Relaxed structures: Fm-3m NdSb(100) on P4/mcc TaTe4(110)

6 cells of NdSb(100) on 2 of TaTe4(110), with [011] along [1-10]; the film is strained by +2.6% and +1.4% in the plane and −0.3% along its normal. The learned potential PET-MAD placed the film on the substrate, for up to three pairs of terminations. DFT then relaxed up to 6 Å on each side of the interface, with the rest of the substrate held and the rest of the film rigid, and the same atoms of each slab alone.

The interface (24 Nd, 24 Sb, 12 Ta and 48 Te atoms), relaxed in r2SCAN+rVV10:
108
Lattice="0 9.2654 0 -13.7314 0 0 0 0 40.32" pbc="T T F"
Te -10.298 0.589 7.332
Te -3.433 0.589 7.332
Te -6.868 8.676 7.34
Te -0.003 8.676 7.34
Te -6.865 1.976 8.315
Te 0.001 1.976 8.315
Te -10.302 7.295 8.32
Te -3.436 7.295 8.32
Ta -8.579 -0.001 9.556
Ta -1.713 -0.001 9.556
Ta -12.013 9.264 9.556
Ta -5.147 9.264 9.556
Te -10.299 2.22 10.247
Te -3.433 2.22 10.247
Te -6.865 7.04 10.252
Te 0.001 7.04 10.252
Te -6.869 0.847 11.725
Te -0.003 0.847 11.725
Te -10.3 8.413 11.725
Te -3.434 8.413 11.725
Te -6.868 3.736 11.791
Te -0.002 3.736 11.791
Te -10.3 5.53 11.789
Te -3.434 5.53 11.789
Te -10.299 2.474 13.15
Te -3.433 2.474 13.15
Te -6.866 6.792 13.15
Te 0 6.792 13.15
Ta -12.015 4.633 13.995
Ta -8.582 4.633 13.995
Ta -5.149 4.633 13.995
Ta -1.716 4.633 13.995
Te -6.866 2.474 14.84
Te 0 2.474 14.84
Te -10.299 6.792 14.84
Te -3.433 6.792 14.84
Te -10.298 3.715 16.142
Te -3.432 3.729 16.162
Te -13.727 5.532 16.155
Te -6.869 5.532 16.155
Te -10.294 0.744 16.459
Te -3.429 0.784 16.509
Te -13.701 8.483 16.467
Te -6.888 8.482 16.466
Te -13.647 2.209 17.902
Te -6.942 2.209 17.903
Te -10.295 7.006 17.906
Te -3.428 7.084 17.89
Ta -5.241 0.026 18.661
Ta -1.616 0.027 18.661
Ta -11.943 9.237 18.668
Ta -8.645 9.236 18.667
Te -10.294 2.098 19.612
Te -3.429 2.175 19.68
Te -13.699 7.128 19.681
Te -6.888 7.127 19.68
Te -3.429 8.225 20.545
Te -6.847 1.162 20.7
Te -0.011 1.165 20.701
Te -10.293 8.06 20.774
Nd -12.613 7.131 22.989
Nd -7.963 7.132 22.989
Nd -3.422 2.541 23.101
Sb -5.703 4.804 23.12
Sb -1.141 4.804 23.121
Sb -10.287 4.846 23.157
Sb -5.655 0.133 23.286
Sb -1.19 0.132 23.286
Sb -10.287 0.315 23.276
Nd -12.545 2.631 23.254
Nd -8.029 2.631 23.257
Nd -3.422 6.999 23.369
Sb -3.421 2.492 26.344
Nd -5.72 4.812 26.332
Nd -1.122 4.812 26.332
Nd -10.287 4.864 26.335
Sb -12.587 7.138 26.314
Sb -7.986 7.138 26.314
Nd -10.287 0.14 26.392
Nd -5.732 0.202 26.393
Nd -1.11 0.202 26.394
Sb -12.559 2.504 26.384
Sb -8.015 2.504 26.385
Sb -3.421 7.147 26.436
Sb -10.29 0.181 29.52
Sb -5.713 0.181 29.52
Sb -1.136 0.181 29.52
Nd -12.572 2.498 29.546
Nd -7.995 2.498 29.546
Nd -3.417 2.498 29.546
Sb -10.29 4.814 29.52
Sb -5.713 4.814 29.52
Sb -1.136 4.814 29.52
Nd -12.572 7.131 29.546
Nd -7.995 7.131 29.546
Nd -3.417 7.131 29.546
Nd -10.287 0.188 32.681
Nd -5.71 0.188 32.681
Nd -1.133 0.188 32.681
Nd -10.287 4.821 32.681
Nd -5.71 4.821 32.681
Nd -1.133 4.821 32.681
Sb -12.58 2.502 32.842
Sb -8.002 2.502 32.842
Sb -3.425 2.502 32.842
Sb -12.58 7.134 32.842
Sb -8.002 7.134 32.842
Sb -3.425 7.134 32.842

The strained slab of Fm-3m NdSb(100) alone (24 Nd and 24 Sb atoms), relaxed in r2SCAN+rVV10:
48
Lattice="0 9.2654 0 -13.7314 0 0 0 0 23.04" pbc="T T F"
Sb -10.286 0.186 6.732
Sb -5.708 0.186 6.732
Sb -1.131 0.186 6.732
Sb -10.286 4.819 6.732
Sb -5.708 4.819 6.732
Sb -1.131 4.819 6.732
Nd -12.573 2.502 6.907
Nd -7.996 2.502 6.907
Nd -3.419 2.502 6.907
Nd -12.573 7.135 6.907
Nd -7.996 7.135 6.907
Nd -3.419 7.135 6.907
Nd -10.283 0.182 9.948
Nd -5.706 0.182 9.948
Nd -1.129 0.182 9.948
Nd -10.283 4.815 9.948
Nd -5.706 4.815 9.948
Nd -1.129 4.815 9.948
Sb -12.572 2.498 9.997
Sb -7.995 2.498 9.997
Sb -3.418 2.498 9.997
Sb -12.572 7.131 9.997
Sb -7.995 7.131 9.997
Sb -3.418 7.131 9.997
Sb -10.285 0.175 13.136
Sb -5.708 0.175 13.136
Sb -1.131 0.175 13.136
Sb -10.285 4.808 13.136
Sb -5.708 4.808 13.136
Sb -1.131 4.808 13.136
Nd -12.567 2.492 13.162
Nd -7.989 2.492 13.162
Nd -3.412 2.492 13.162
Nd -12.567 7.124 13.162
Nd -7.989 7.124 13.162
Nd -3.412 7.124 13.162
Nd -10.282 0.182 16.297
Nd -5.705 0.182 16.297
Nd -1.127 0.182 16.297
Nd -10.282 4.815 16.297
Nd -5.705 4.815 16.297
Nd -1.127 4.815 16.297
Sb -12.575 2.495 16.458
Sb -7.997 2.495 16.458
Sb -3.42 2.495 16.458
Sb -12.575 7.128 16.458
Sb -7.997 7.128 16.458
Sb -3.42 7.128 16.458
